Relaxed point defects in YSc2SbO7 (Cmcm)

Each is one defect in a periodic cell, named by the atoms that it adds and removes. Nearby atoms may have rearranged, and its site needn't be the most stable one. Unless it was free, the lattice is the bulk crystal's, which may come from another functional.

One interstitial Cl atom (ClO42Sb6Sc12Y6, charge -1), loosely relaxed in r2SCAN:
67
Lattice="3.5781 -5.0448 -7.2621 3.5781 5.0448 -7.2621 7.1562 0 7.2621" pbc="T T T"
Y 6.967 -0.079 -10.867
O 7.14 -1.488 -9.133
O 7.163 1.36 -9.142
Sc 5.284 2.409 -9.095
Sc 5.489 -2.691 -9.036
O 10.8 0.811 -9.026
O 5.941 3.714 -7.683
O 4.999 -1.26 -7.528
O 9.223 -1.261 -7.497
Y 14.092 -0.071 -7.273
Y 7.16 0.007 -7.288
Sb 10.68 -0.001 -7.255
O 5.964 -3.505 -7.121
O 4.991 1.294 -7.107
O 9.256 1.31 -7.025
O 7.178 -1.352 -5.46
O 3.573 -0.684 -5.457
O 7.116 1.544 -5.477
Sc 5.326 2.47 -5.49
Sc 8.841 2.684 -5.475
O 3.311 3.3 -5.456
Cl 5.201 4.831 -5.454
O 3.55 -3.388 -5.423
Sc 5.269 -2.355 -5.445
Sc 9.023 -2.418 -5.448
O 10.668 -0.82 -5.447
O 4.998 1.303 -3.867
O 9.264 1.308 -3.918
O 12.159 1.258 -3.891
O 8.708 -3.693 -3.758
O 5.978 -3.497 -3.778
O 2.041 1.255 -3.823
Sb 7.251 -4.996 -3.602
Sb 3.538 0.005 -3.624
Y 7.143 0.01 -3.645
Sb 10.685 0.001 -3.645
O 2.107 -1.321 -3.424
O 4.999 -1.262 -3.398
O 9.248 -1.267 -3.372
O 12.097 -1.313 -3.349
O 8.679 3.781 -3.29
O 5.907 3.774 -3.19
Sc 5.513 -2.646 -1.858
Sc 8.827 -2.645 -1.831
O 7.176 -1.47 -1.833
O 3.608 0.789 -1.846
O 10.67 0.777 -1.839
O 7.166 1.39 -1.842
Sc 5.274 2.41 -1.811
Sc 9.034 2.376 -1.817
O 10.718 -3.679 -1.734
O 10.744 3.528 -1.733
O 5.101 -1.264 -0.324
O 8.513 3.718 -0.271
O 9.283 -1.346 -0.23
Sb 3.671 0.041 -0.015
Y 7.119 -0.022 -0.016
Sb 10.686 -0.005 -0.031
O 5.122 1.357 0.13
O 9.204 1.242 0.219
O 8.576 -3.816 0.352
Sc 9.041 -2.352 1.822
O 7.148 -1.431 1.821
O 4.161 -0.543 1.824
O 7.057 1.388 1.826
Sc 8.682 2.568 1.831
Y 7.125 -0.021 3.657

One interstitial Cl atom (ClO42Sb6Sc12Y6, charge +1), loosely relaxed in r2SCAN:
67
Lattice="3.5781 -5.0448 -7.2621 3.5781 5.0448 -7.2621 7.1562 0 7.2621" pbc="T T T"
Y 7.144 0.183 -10.839
Sc 5.483 -2.589 -9.066
O 7.163 -1.446 -9.099
O 10.741 0.771 -9.09
Sc 5.238 2.432 -9.065
O 7.151 1.439 -9.043
O 5.853 3.69 -7.594
O 5.017 -1.279 -7.504
O 9.276 -1.27 -7.515
Y 7.151 -0.034 -7.287
Sb 10.713 0.033 -7.275
O 5.673 -3.77 -7.03
O 5.021 1.309 -6.987
O 9.317 1.353 -7.044
O 3.543 -3.464 -5.457
O 10.633 -0.749 -5.451
O 7.285 1.413 -5.473
Sc 5.736 2.568 -5.467
Sc 8.895 2.672 -5.459
O 4.269 4.145 -5.508
Sc 5.231 -2.395 -5.442
Sc 8.924 -2.383 -5.436
O 7.117 -1.416 -5.444
O 3.57 -0.749 -5.448
Cl 3.403 2.833 -4.772
O 2.22 1.346 -3.977
O 5.677 -3.802 -3.879
O 8.54 -3.714 -3.874
O 12.184 1.298 -3.883
O 5.187 1.139 -3.83
O 9.308 1.346 -3.845
Sb 3.622 -0.043 -3.616
Y 7.184 -0.008 -3.608
Sb 10.712 0.021 -3.615
Sb 7.152 5.024 -3.637
O 4.968 -1.413 -3.381
O 9.244 -1.263 -3.393
O 2.083 -1.233 -3.39
O 5.838 3.642 -3.35
O 8.657 3.786 -3.376
O 12.068 -1.307 -3.341
O 10.743 -3.603 -1.885
Sc 8.818 -2.636 -1.863
Sc 5.49 -2.661 -1.785
O 7.152 -1.5 -1.84
O 3.55 0.811 -1.846
O 10.734 0.812 -1.797
O 7.178 1.405 -1.784
Sc 5.27 2.392 -1.805
Sc 9.06 2.389 -1.82
O 10.721 3.593 -1.754
O 9.291 -1.29 -0.264
O 5.08 -1.237 -0.272
O 8.57 3.749 -0.207
Y 10.712 -4.894 -0.086
Y 7.138 -0.069 -0.056
Sb 3.583 0.015 -0.021
Sb 10.722 0.022 0.008
O 8.613 -3.746 0.225
O 9.224 1.291 0.216
O 4.957 1.361 0.221
Sc 8.417 2.59 1.602
Sc 9.05 -2.353 1.801
O 7.163 -1.426 1.808
O 3.664 -0.79 1.799
O 6.999 1.365 1.811
Y 7.092 -0.059 3.648

One interstitial Cl atom (ClO42Sb6Sc12Y6, charge +3), loosely relaxed in r2SCAN:
67
Lattice="3.5781 -5.0448 -7.2621 3.5781 5.0448 -7.2621 7.1562 0 7.2621" pbc="T T T"
Sb 10.725 0.001 -10.892
Y 7.299 -0.166 -10.728
Sc 5.306 2.24 -9.182
Sc 5.465 -2.623 -9.126
O 10.79 0.817 -9.054
O 7.189 1.335 -9.101
O 7.146 -1.541 -9.044
O 5.92 3.603 -7.63
O 9.196 -1.356 -7.507
O 5.004 -1.345 -7.489
Sb 10.584 -0.073 -7.316
Y 7.106 -0.007 -7.243
O 5.717 -3.853 -6.956
O 5.018 1.272 -7.017
O 9.242 1.279 -7.041
Cl 13.139 0.389 -6.027
Sc 5.339 -2.37 -5.467
Sc 9.05 -2.389 -5.457
O 10.66 -0.78 -5.475
O 3.689 3.764 -5.539
O 3.373 -3.568 -5.379
O 7.119 -1.447 -5.442
O 3.585 -0.791 -5.425
O 7.165 1.449 -5.448
Sc 5.539 2.586 -5.446
Sc 8.813 2.634 -5.439
O 5.667 -3.783 -3.913
O 8.571 -3.735 -3.902
O 2.188 1.349 -3.9
O 5.05 1.307 -3.86
O 9.258 1.292 -3.859
O 12.095 1.394 -3.876
Sb 10.722 0.01 -3.655
Sb 3.604 0.027 -3.615
Y 7.158 -0.004 -3.619
O 5.018 -1.307 -3.384
O 9.301 -1.309 -3.404
O 12.213 -1.255 -3.434
O 2.126 -1.231 -3.36
O 8.597 3.77 -3.372
O 5.728 3.741 -3.31
O 10.777 3.413 -1.965
Sc 8.847 -2.582 -1.874
Sc 9.047 2.354 -1.859
O 10.729 -3.668 -1.808
Sc 5.487 -2.632 -1.81
O 7.172 -1.486 -1.835
O 10.737 0.701 -1.819
O 3.562 0.772 -1.793
O 7.156 1.41 -1.817
Sc 5.248 2.32 -1.8
Y 0.498 -0.297 -0.417
O 8.587 3.848 -0.269
O 5.113 -1.3 -0.221
O 9.254 -1.321 -0.183
Sb 3.664 -0.03 0.017
Y 7.156 0.011 -0.033
Sb 10.722 -0.024 0.004
O 5.061 1.283 0.249
O 9.304 1.319 0.23
O 8.384 -3.644 0.556
O 7.095 -1.337 1.841
O 3.563 -0.828 1.823
O 7.162 1.515 1.816
Sc 8.814 2.614 1.809
Sc 8.929 -2.06 2.016
Y 7.009 0.079 3.584

One interstitial Cl atom (ClO42Sb6Sc12Y6, atomic moments summing to 0.9 μB), loosely relaxed in r2SCAN:
67
Lattice="3.5781 -5.0448 -7.2621 3.5781 5.0448 -7.2621 7.1562 0 7.2621" pbc="T T T"
Y 7.333 0.147 -10.883
O 7.104 -1.466 -9.168
Sc 5.452 -2.659 -9.113
O 10.763 0.794 -9.062
O 7.208 1.4 -9.074
Sc 5.268 2.364 -9.092
O 5.996 3.586 -7.631
O 4.991 -1.305 -7.523
O 9.212 -1.242 -7.547
Y 7.132 -0.038 -7.315
Sb 10.689 0.008 -7.267
O 5.689 -3.756 -7.072
O 5.044 1.273 -7.035
O 9.315 1.361 -7.038
Sc 5.743 2.63 -5.55
O 4.875 4.579 -5.576
Sc 5.224 -2.366 -5.469
O 7.095 -1.399 -5.459
O 10.558 -0.793 -5.454
O 7.267 1.42 -5.462
O 3.544 -3.433 -5.422
Sc 8.895 -2.377 -5.436
O 3.566 -0.74 -5.449
Sc 8.907 2.656 -5.445
Cl 3.409 3.073 -5.174
O 5.761 -3.7 -3.858
O 1.979 1.18 -3.864
O 12.207 1.195 -3.861
O 5.073 1.252 -3.879
O 8.572 -3.695 -3.84
O 9.327 1.36 -3.847
Sb 3.55 0.005 -3.635
Y 7.106 0.006 -3.614
Sb 10.686 -0.016 -3.618
O 11.937 -1.465 -3.408
O 2.128 -1.356 -3.396
O 4.982 -1.309 -3.381
O 9.176 -1.24 -3.383
O 5.819 3.739 -3.29
O 8.656 3.788 -3.306
O 10.684 -3.653 -1.792
Sc 5.49 -2.619 -1.786
Sc 8.811 -2.639 -1.849
O 7.153 -1.489 -1.833
O 3.554 0.8 -1.845
O 10.704 0.774 -1.801
O 7.144 1.402 -1.801
Sc 5.225 2.398 -1.827
Sc 9.048 2.384 -1.78
O 10.754 3.551 -1.699
O 5.126 -1.201 -0.271
O 9.277 -1.321 -0.242
O 8.509 3.696 -0.186
Y 10.662 -4.945 0.002
Y 7.159 -0.07 -0.045
Sb 3.602 0.014 -0.021
Sb 10.705 0.005 0.005
O 9.196 1.252 0.249
O 4.922 1.41 0.204
O 8.591 -3.796 0.309
O 7.167 -1.437 1.84
O 3.792 -0.769 1.819
O 6.926 1.321 1.796
Sc 8.373 2.526 1.783
Sc 9.032 -2.381 1.85
Sb 3.612 0.006 3.647
Y 7.141 -0.075 3.695

One interstitial Cl atom (ClO42Sb6Sc12Y6, charge +2, atomic moments summing to 0.9 μB), loosely relaxed in r2SCAN:
67
Lattice="3.5781 -5.0448 -7.2621 3.5781 5.0448 -7.2621 7.1562 0 7.2621" pbc="T T T"
Y 7.289 -0.005 -10.783
Sc 5.494 -2.579 -9.168
O 7.143 -1.481 -9.136
O 7.175 1.399 -9.088
Sc 5.266 2.304 -9.127
O 10.818 0.815 -9.04
O 5.897 3.679 -7.603
O 5.029 -1.312 -7.518
O 9.087 -1.311 -7.51
Sb 10.54 -0.081 -7.31
Y 7.098 0.004 -7.269
O 9.216 1.301 -7.074
O 5.809 -3.772 -6.959
O 5.007 1.297 -7.034
O 11.935 1.207 -6.604
Cl 13.061 -0.04 -5.937
Sc 9.018 -2.392 -5.457
O 10.552 -0.82 -5.467
O 7.168 1.468 -5.454
Sc 5.549 2.593 -5.452
Sc 8.84 2.649 -5.46
O 3.681 3.677 -5.485
O 3.581 -3.403 -5.37
Sc 5.331 -2.349 -5.431
O 7.142 -1.409 -5.435
O 3.601 -0.755 -5.435
O 5.727 -3.747 -3.855
O 8.598 -3.732 -3.883
O 2.151 1.316 -3.89
O 5.029 1.321 -3.881
O 9.285 1.314 -3.894
O 12.151 1.356 -3.808
Sb 10.716 0.015 -3.661
Sb 3.595 0.022 -3.622
Y 7.159 0.003 -3.621
O 12.151 -1.293 -3.455
O 2.126 -1.258 -3.382
O 5.03 -1.281 -3.373
O 9.268 -1.275 -3.382
O 8.634 3.76 -3.407
O 5.745 3.766 -3.329
Sc 8.857 -2.589 -1.902
Sc 9.035 2.368 -1.862
O 10.757 -3.629 -1.84
Sc 5.506 -2.632 -1.805
O 7.177 -1.488 -1.827
O 10.696 0.725 -1.82
O 3.577 0.787 -1.807
O 7.145 1.389 -1.844
Sc 5.25 2.361 -1.827
O 10.759 3.51 -1.832
O 8.305 3.629 -0.397
Y 0.54 -0.078 -0.333
O 9.289 -1.375 -0.203
O 5.12 -1.291 -0.22
Sb 3.694 -0.008 0.008
Y 7.179 -0.009 -0.032
Sb 10.725 -0.029 -0.007
O 5.094 1.297 0.222
O 9.279 1.264 0.254
O 7.147 -1.385 1.823
O 3.584 -0.786 1.821
O 7.126 1.459 1.829
Sc 8.741 2.545 1.815
Sc 9.015 -2.215 1.961
Sb 3.604 0.002 3.649
Y 7.08 0.013 3.595
